Relaxed structures from a DFT study of WO2Cl2 adsorbed on W(110)

They can include metastable forms and reference structures, such as a clean host or a free molecule. Learned potentials proposed many of the starting structures, and made any amorphous part.

A slab (Cl2O2W65), relaxed in rev-vdW-DF2 with the first 32 atoms held:
69
Lattice="10.9878 0 0 -3.6626 10.3594 0 0 0 22.5" pbc="T T F"
W 0 0 6
W 2.747 0 6
W 5.494 0 6
W 8.241 0 6
W -0.916 2.59 6
W 1.831 2.59 6
W 4.578 2.59 6
W 7.325 2.59 6
W -1.831 5.18 6
W 0.916 5.18 6
W 3.663 5.18 6
W 6.41 5.18 6
W -2.747 7.769 6
W 0 7.769 6
W 2.747 7.769 6
W 5.494 7.769 6
W 0.916 1.295 8.243
W 3.663 1.295 8.243
W 6.41 1.295 8.243
W 9.156 1.295 8.243
W 0 3.885 8.243
W 2.747 3.885 8.243
W 5.494 3.885 8.243
W 8.241 3.885 8.243
W -0.916 6.475 8.243
W 1.831 6.475 8.243
W 4.578 6.475 8.243
W 7.325 6.475 8.243
W -1.831 9.064 8.243
W 0.916 9.064 8.243
W 3.663 9.064 8.243
W 6.41 9.064 8.243
W 10.98 0.014 10.482
W 1.824 2.591 10.487
W 4.555 2.555 10.457
W 7.317 2.583 10.496
W 10.048 2.606 10.497
W 0.909 5.18 10.484
W 3.668 5.178 10.488
W 6.42 5.182 10.494
W 9.136 5.201 10.505
W -2.735 7.793 10.46
W 0.015 7.77 10.486
W 2.767 7.761 10.49
W 5.517 7.75 10.507
W -0.928 10.356 10.484
W 1.831 10.354 10.494
W 4.578 10.355 10.485
W 2.684 3.908 12.634
W 5.435 3.863 12.615
W -0.879 6.494 12.636
W 1.834 6.47 12.649
W 3.666 9.05 12.646
W -1.808 9.099 12.616
W 0.93 9.052 12.641
W 6.412 9.116 12.638
W 6.463 1.238 12.665
W 0.92 1.319 12.656
W 3.638 1.314 12.669
W 9.153 1.299 12.654
W -0.02 3.889 12.66
W 8.242 3.853 12.846
W 4.57 6.427 12.774
W 7.379 6.584 12.773
Cl 5.178 2.122 14.623
O 7.901 3.884 14.842
W 6.506 5.109 14.756
O 7.492 6.679 14.763
Cl 4.43 6.137 15.398

A slab (Cl2O2W65), relaxed in rev-vdW-DF2 with the first 32 atoms held:
69
Lattice="10.9878 0 0 -3.6626 10.3594 0 0 0 22.5" pbc="T T F"
W 0 0 6
W 2.747 0 6
W 5.494 0 6
W 8.241 0 6
W -0.916 2.59 6
W 1.831 2.59 6
W 4.578 2.59 6
W 7.325 2.59 6
W -1.831 5.18 6
W 0.916 5.18 6
W 3.663 5.18 6
W 6.41 5.18 6
W -2.747 7.769 6
W 0 7.769 6
W 2.747 7.769 6
W 5.494 7.769 6
W 0.916 1.295 8.243
W 3.663 1.295 8.243
W 6.41 1.295 8.243
W 9.156 1.295 8.243
W 0 3.885 8.243
W 2.747 3.885 8.243
W 5.494 3.885 8.243
W 8.241 3.885 8.243
W -0.916 6.475 8.243
W 1.831 6.475 8.243
W 4.578 6.475 8.243
W 7.325 6.475 8.243
W -1.831 9.064 8.243
W 0.916 9.064 8.243
W 3.663 9.064 8.243
W 6.41 9.064 8.243
W 7.337 2.633 10.437
W 2.749 0.003 10.505
W 8.238 0.002 10.483
W 10.983 -0.001 10.484
W -0.91 2.587 10.486
W 1.842 2.58 10.496
W 4.586 2.587 10.513
W -1.829 5.186 10.492
W 0.918 5.175 10.49
W 3.672 5.176 10.498
W 6.398 5.199 10.477
W -0.01 7.756 10.471
W 2.738 7.772 10.498
W 5.474 7.78 10.501
W 8.234 7.772 10.489
W 1.824 10.345 10.509
W 6.526 1.329 12.6
W 9.188 1.303 12.647
W 2.674 3.897 12.645
W 8.24 3.9 12.617
W -0.928 6.482 12.638
W 1.807 6.477 12.647
W 7.3 6.463 12.649
W -1.879 9.057 12.634
W 6.406 9.069 12.646
W 0.933 1.288 12.658
W -0.01 3.883 12.663
W 5.469 3.868 12.728
W 4.569 6.428 12.653
W 0.917 9.012 12.687
W 3.605 1.287 12.819
W 3.644 9.055 12.817
O 5.181 2.237 13.994
O 0.422 10.284 14.384
W 5.957 0.211 14.731
Cl 3.725 8.76 15.327
Cl 6.883 1.408 16.475

A slab (Cl2O2W65), relaxed in rev-vdW-DF2 with the first 32 atoms held:
69
Lattice="10.9878 0 0 -3.6626 10.3594 0 0 0 22.5" pbc="T T F"
W 0 0 6
W 2.747 0 6
W 5.494 0 6
W 8.241 0 6
W -0.916 2.59 6
W 1.831 2.59 6
W 4.578 2.59 6
W 7.325 2.59 6
W -1.831 5.18 6
W 0.916 5.18 6
W 3.663 5.18 6
W 6.41 5.18 6
W -2.747 7.769 6
W 0 7.769 6
W 2.747 7.769 6
W 5.494 7.769 6
W 0.916 1.295 8.243
W 3.663 1.295 8.243
W 6.41 1.295 8.243
W 9.156 1.295 8.243
W 0 3.885 8.243
W 2.747 3.885 8.243
W 5.494 3.885 8.243
W 8.241 3.885 8.243
W -0.916 6.475 8.243
W 1.831 6.475 8.243
W 4.578 6.475 8.243
W 7.325 6.475 8.243
W -1.831 9.064 8.243
W 0.916 9.064 8.243
W 3.663 9.064 8.243
W 6.41 9.064 8.243
W -1.792 5.216 10.448
W 2.739 0.006 10.488
W 10.961 0.012 10.504
W 7.308 2.532 10.459
W 1.81 2.608 10.494
W 4.579 2.587 10.491
W 10.064 2.593 10.504
W 0.935 5.178 10.476
W 3.682 5.171 10.489
W 6.408 5.187 10.481
W 0.006 7.781 10.496
W 2.755 7.764 10.493
W 5.515 7.752 10.503
W 8.235 7.779 10.489
W 1.82 10.339 10.49
W 4.576 10.345 10.49
W 8.239 3.907 12.478
W 0.911 1.298 12.636
W 3.637 1.281 12.633
W 2.759 3.881 12.645
W -0.898 6.523 12.602
W 1.857 6.472 12.639
W 3.673 9.065 12.646
W 6.399 1.275 12.673
W 5.459 3.878 12.706
W 4.603 6.446 12.661
W 6.418 9.037 12.659
W -1.833 9.072 12.654
W 0.927 9.062 12.654
W 7.328 6.469 12.782
W 9.163 1.244 12.883
W 0.053 3.925 12.852
O 9.039 1.612 14.827
W 8.865 3.473 14.792
O -0.352 3.99 14.818
Cl 6.201 2.72 14.881
Cl 7.901 5.705 15.305

A slab (Cl2O2W65), relaxed in rev-vdW-DF2 with the first 32 atoms held:
69
Lattice="10.9878 0 0 -3.6626 10.3594 0 0 0 22.5" pbc="T T F"
W 0 0 6
W 2.747 0 6
W 5.494 0 6
W 8.241 0 6
W -0.916 2.59 6
W 1.831 2.59 6
W 4.578 2.59 6
W 7.325 2.59 6
W -1.831 5.18 6
W 0.916 5.18 6
W 3.663 5.18 6
W 6.41 5.18 6
W -2.747 7.769 6
W 0 7.769 6
W 2.747 7.769 6
W 5.494 7.769 6
W 0.916 1.295 8.243
W 3.663 1.295 8.243
W 6.41 1.295 8.243
W 9.156 1.295 8.243
W 0 3.885 8.243
W 2.747 3.885 8.243
W 5.494 3.885 8.243
W 8.241 3.885 8.243
W -0.916 6.475 8.243
W 1.831 6.475 8.243
W 4.578 6.475 8.243
W 7.325 6.475 8.243
W -1.831 9.064 8.243
W 0.916 9.064 8.243
W 3.663 9.064 8.243
W 6.41 9.064 8.243
W 8.28 0.036 10.448
W 5.492 0.007 10.481
W -0.911 2.601 10.496
W 1.839 2.585 10.493
W 4.598 2.572 10.503
W 7.319 2.599 10.489
W 0.904 5.16 10.49
W 3.66 5.166 10.49
W 6.382 5.192 10.504
W 9.148 5.186 10.488
W 2.729 7.712 10.459
W 0 7.767 10.491
W 5.485 7.772 10.505
W 8.219 7.788 10.494
W -3.644 10.358 10.475
W -0.897 10.351 10.489
W 3.66 9.088 12.479
W 0.94 1.293 12.639
W 9.173 1.344 12.602
W 2.756 3.885 12.646
W -0.942 6.461 12.633
W 7.319 6.478 12.636
W -1.82 9.061 12.645
W 3.686 1.267 12.661
W 0.011 3.883 12.654
W 5.501 3.858 12.659
W 8.238 3.893 12.654
W 1.819 6.455 12.673
W 0.88 9.058 12.707
W 6.411 1.29 12.782
W 4.582 6.423 12.882
W 6.461 9.105 12.852
O 4.46 6.789 14.826
W 4.286 8.65 14.791
O 6.058 9.165 14.819
Cl 1.622 7.902 14.882
Cl 6.987 0.528 15.301

A slab (Cl2O2W65), relaxed in rev-vdW-DF2 with the first 32 atoms held:
69
Lattice="10.9878 0 0 -3.6626 10.3594 0 0 0 22.5" pbc="T T F"
W 0 0 6
W 2.747 0 6
W 5.494 0 6
W 8.241 0 6
W -0.916 2.59 6
W 1.831 2.59 6
W 4.578 2.59 6
W 7.325 2.59 6
W -1.831 5.18 6
W 0.916 5.18 6
W 3.663 5.18 6
W 6.41 5.18 6
W -2.747 7.769 6
W 0 7.769 6
W 2.747 7.769 6
W 5.494 7.769 6
W 0.916 1.295 8.243
W 3.663 1.295 8.243
W 6.41 1.295 8.243
W 9.156 1.295 8.243
W 0 3.885 8.243
W 2.747 3.885 8.243
W 5.494 3.885 8.243
W 8.241 3.885 8.243
W -0.916 6.475 8.243
W 1.831 6.475 8.243
W 4.578 6.475 8.243
W 7.325 6.475 8.243
W -1.831 9.064 8.243
W 0.916 9.064 8.243
W 3.663 9.064 8.243
W 6.41 9.064 8.243
W 5.533 0.037 10.448
W 2.745 0.007 10.481
W -0.908 2.585 10.493
W 1.852 2.572 10.503
W 4.572 2.6 10.489
W 7.33 2.601 10.496
W 0.913 5.166 10.49
W 3.635 5.192 10.504
W 6.401 5.186 10.488
W 9.145 5.16 10.49
W -0.018 7.711 10.459
W -2.747 7.767 10.491
W 2.739 7.772 10.505
W 5.472 7.788 10.494
W -3.643 10.351 10.489
W 4.597 10.358 10.476
W 0.914 9.087 12.477
W 6.426 1.343 12.602
W 9.181 1.293 12.639
W 0.009 3.885 12.646
W 4.572 6.478 12.636
W 7.299 6.461 12.633
W 6.421 9.06 12.645
W 0.94 1.267 12.661
W 2.754 3.858 12.659
W 5.491 3.892 12.654
W 8.252 3.883 12.654
W -0.927 6.455 12.673
W -1.867 9.058 12.706
W 3.665 1.29 12.782
W 1.836 6.423 12.883
W 3.715 9.105 12.853
O 1.712 6.793 14.826
W 1.535 8.654 14.791
O 3.306 9.17 14.817
Cl -1.125 7.901 14.883
Cl 4.234 0.53 15.301
